Relaxed crystal structures

CuGa2Te3I (Cm), relaxed in r2SCAN+rVV10:
{"group": "Cm", "cell": {"a": 13.912, "b": 4.183, "c": 7.372, "beta": 99.01}, "sites": [["Cu", "2a", 0, 0, 0], ["Ga", "2a", 0.2535, 0, 0.7364], ["Ga", "2a", 0.5, 0, 0.4948], ["Te", "2a", 0.4435, 0, 0.8193], ["Te", "2a", 0.6934, 0, 0.5271], ["Te", "2a", 0.9329, 0, 0.301], ["I", "2a", 0.191, 0, 0.0492]]}

CuGaTe2 (P-4m2), relaxed in r2SCAN+rVV10:
{"group": "P-4m2", "cell": {"a": 4.233, "c": 6.004}, "sites": [["Cu", "1a", 0, 0, 0], ["Ga", "1c", 0.5, 0.5, 0.5], ["Te", "2g", 0, 0.5, 0.2354]]}

CuGaTe2 (C222), relaxed in r2SCAN+rVV10:
{"group": "C222", "cell": {"a": 17.938, "b": 6.003, "c": 5.995}, "sites": [["Cu", "2a", 0, 0, 0], ["Cu", "4f", 0.1677, 0, 0.5], ["Ga", "2c", 0.5, 0, 0.5], ["Ga", "4e", 0.3341, 0, 0], ["Te", "8l", 0.0835, 0.2364, 0.2523], ["Te", "4k", 0.25, 0.25, 0.7398]]}

Cu2GaTe2I (I-4m2), relaxed in r2SCAN+rVV10:
{"group": "I-4m2", "cell": {"a": 4.241, "c": 17.986}, "sites": [["Ga", "2a", 0, 0, 0], ["Te", "4f", 0, 0.5, 0.0881], ["Cu", "4e", 0, 0, 0.3368], ["I", "2d", 0, 0.5, 0.75]]}

Cu2Ga4Te7 (C2), relaxed in r2SCAN+rVV10:
{"group": "C2", "cell": {"a": 13.311, "b": 5.988, "c": 9.391, "beta": 98.32}, "sites": [["Ga", "4c", 0.2122, 0.5, 0.145], ["Ga", "4c", 0.9316, 0.496, 0.2864], ["Cu", "4c", 0.1415, 0.01, 0.4231], ["Te", "4c", 0.0684, 0.2345, 0.2024], ["Te", "4c", 0.8663, 0.771, 0.0681], ["Te", "4c", 0.2842, 0.7536, 0.3648], ["Te", "2b", 0, 0.7672, 0.5]]}

CuGaTe2 (P-42c), relaxed in r2SCAN+rVV10:
{"group": "P-42c", "cell": {"a": 5.998, "c": 11.962}, "sites": [["Cu", "2e", 0, 0, 0], ["Cu", "2d", 0, 0.5, 0.25], ["Ga", "2f", 0.5, 0.5, 0], ["Ga", "2b", 0.5, 0, 0.25], ["Te", "8n", 0.2368, 0.2486, 0.1248]]}
